Relaxed surfaces of ZnHfO3 (R-3c)

Miller indices refer to the conventional cell with roughly a = 5.3 Å, c = 14.2 Å. A slab's termination, or an adsorbate's site, needn't be the most stable one. Unless it was free, the lattice is the bulk crystal's, which may come from another functional.

A (11-20) slab (6 Hf, 18 O and 6 Zn atoms), relaxed in r2SCAN with the first 17 atoms held:
30
Lattice="5.711 0 0 0.7541 7.7689 0 0 0 22.2355" pbc="T T F"
O 1.078 0.511 6.31
O 5.01 3.374 6.31
O 3.421 5.827 6.542
Zn 0.189 1.942 7.087
Hf 3.422 3.938 7.223
Hf 3.42 7.715 7.223
Zn 0.566 5.827 7.378
O 3.044 1.942 7.923
O 1.441 4.369 8.109
O 5.401 7.284 8.109
O 4.313 4.429 8.91
O 2.529 7.225 8.91
O 0.189 1.942 9.122
Hf 0 0 9.868
Zn 3.044 1.942 9.868
Hf 0.377 3.884 9.868
Zn 3.421 5.827 9.868
O 0.566 5.827 10.573
O 3.928 0.538 10.758
O 2.16 3.347 10.758
O 1.065 0.489 11.629
O 5.023 3.396 11.629
O 3.421 5.827 11.813
Zn 0.189 1.942 12.375
Hf 3.054 0.06 12.468
Hf 3.034 3.825 12.468
Zn 0.566 5.827 12.624
O 3.044 1.942 13.161
O 1.436 4.371 13.38
O 5.406 7.282 13.38

A (11-20) slab with F added as an adsorbate (1 F, 6 Hf, 18 O and 6 Zn atoms, net moment 1 μB), relaxed in r2SCAN with the first 17 atoms held:
31
Lattice="5.711 0 0 0.7541 7.7689 0 0 0 22.2355" pbc="T T F"
O 1.078 0.511 6.31
O 5.01 3.374 6.31
O 3.421 5.827 6.542
Zn 0.189 1.942 7.087
Hf 3.422 3.938 7.223
Hf 3.42 7.715 7.223
Zn 0.566 5.827 7.378
O 3.044 1.942 7.923
O 1.441 4.369 8.109
O 5.401 7.284 8.109
O 4.313 4.429 8.91
O 2.529 7.225 8.91
O 0.189 1.942 9.122
Hf 0 0 9.868
Zn 3.044 1.942 9.868
Hf 0.377 3.884 9.868
Zn 3.421 5.827 9.868
O 6.196 5.842 10.605
O 2.223 3.444 10.736
O 3.878 0.518 10.76
O 1.009 0.577 11.614
O 5.048 3.296 11.62
O 3.487 5.854 11.778
Hf 2.856 0.059 12.402
Zn 5.27 1.522 12.546
Hf 3.206 3.841 12.522
Zn 5.847 5.766 12.633
O 3.185 1.93 13.13
O 1.277 4.388 13.219
O 5.379 7.467 13.293
F 4.166 4.711 14.029

A (11-20) slab (6 Hf, 18 O and 6 Zn atoms), relaxed in r2SCAN with the first 17 atoms held:
30
Lattice="5.711 0 0 0.7541 7.7689 0 0 0 22.2355" pbc="T T F"
O 1.078 0.511 6.31
O 5.01 3.374 6.31
O 3.421 5.827 6.542
Zn 0.189 1.942 7.087
Hf 3.422 3.938 7.223
Hf 3.42 7.715 7.223
Zn 0.566 5.827 7.378
O 3.044 1.942 7.923
O 1.441 4.369 8.109
O 5.401 7.284 8.109
O 4.313 4.429 8.91
O 2.529 7.225 8.91
O 0.189 1.942 9.122
Hf 0 0 9.868
Zn 3.044 1.942 9.868
Hf 0.377 3.884 9.868
Zn 3.421 5.827 9.868
O 0.603 5.838 10.585
O 2.212 3.413 10.717
O 3.892 0.522 10.754
O 1.035 0.535 11.628
O 5.08 3.333 11.638
O 3.583 5.844 11.793
Hf 2.917 0.056 12.42
Hf 3.081 3.86 12.424
Zn 5.301 1.585 12.515
Zn 0.583 5.941 12.629
O 3.208 1.957 13.119
O 5.436 7.493 13.298
O 1.656 4.663 13.424

A (11-20) slab (6 Hf, 18 O and 6 Zn atoms), relaxed in HSE06+D4 with the first 17 atoms held:
30
Lattice="5.711 0 0 0.7541 7.7689 0 0 0 22.2355" pbc="T T F"
O 1.078 0.511 6.31
O 5.01 3.374 6.31
O 3.421 5.827 6.542
Zn 0.189 1.942 7.087
Hf 3.422 3.938 7.223
Hf 3.42 7.715 7.223
Zn 0.566 5.827 7.378
O 3.044 1.942 7.923
O 1.441 4.369 8.109
O 5.401 7.284 8.109
O 4.313 4.429 8.91
O 2.529 7.225 8.91
O 0.189 1.942 9.122
Hf 0 0 9.868
Zn 3.044 1.942 9.868
Hf 0.377 3.884 9.868
Zn 3.421 5.827 9.868
O 0.604 5.838 10.569
O 3.895 0.522 10.75
O 2.209 3.414 10.714
O 1.041 0.535 11.62
O 5.072 3.335 11.628
O 3.581 5.846 11.793
Hf 2.919 0.056 12.408
Hf 3.08 3.862 12.414
Zn 5.303 1.586 12.502
Zn 0.581 5.938 12.611
O 3.207 1.958 13.098
O 5.433 7.491 13.28
O 1.66 4.667 13.412

A (11-20) slab with F added as an adsorbate (1 F, 6 Hf, 18 O and 6 Zn atoms, net moment 1 μB), relaxed in HSE06+D4 with the first 17 atoms held:
31
Lattice="5.711 0 0 0.7541 7.7689 0 0 0 22.2355" pbc="T T F"
O 1.078 0.511 6.31
O 5.01 3.374 6.31
O 3.421 5.827 6.542
Zn 0.189 1.942 7.087
Hf 3.422 3.938 7.223
Hf 3.42 7.715 7.223
Zn 0.566 5.827 7.378
O 3.044 1.942 7.923
O 1.441 4.369 8.109
O 5.401 7.284 8.109
O 4.313 4.429 8.91
O 2.529 7.225 8.91
O 0.189 1.942 9.122
Hf 0 0 9.868
Zn 3.044 1.942 9.868
Hf 0.377 3.884 9.868
Zn 3.421 5.827 9.868
O 6.204 5.839 10.594
O 2.214 3.442 10.743
O 3.883 0.518 10.757
O 1.013 0.569 11.607
O 5.049 3.302 11.619
O 3.486 5.856 11.778
Hf 2.86 0.061 12.396
Zn 5.278 1.525 12.54
Hf 3.227 3.837 12.502
Zn 5.851 5.786 12.601
O 3.173 1.934 13.109
O 1.287 4.396 13.254
O 5.376 7.481 13.286
F 4.145 4.701 14.034
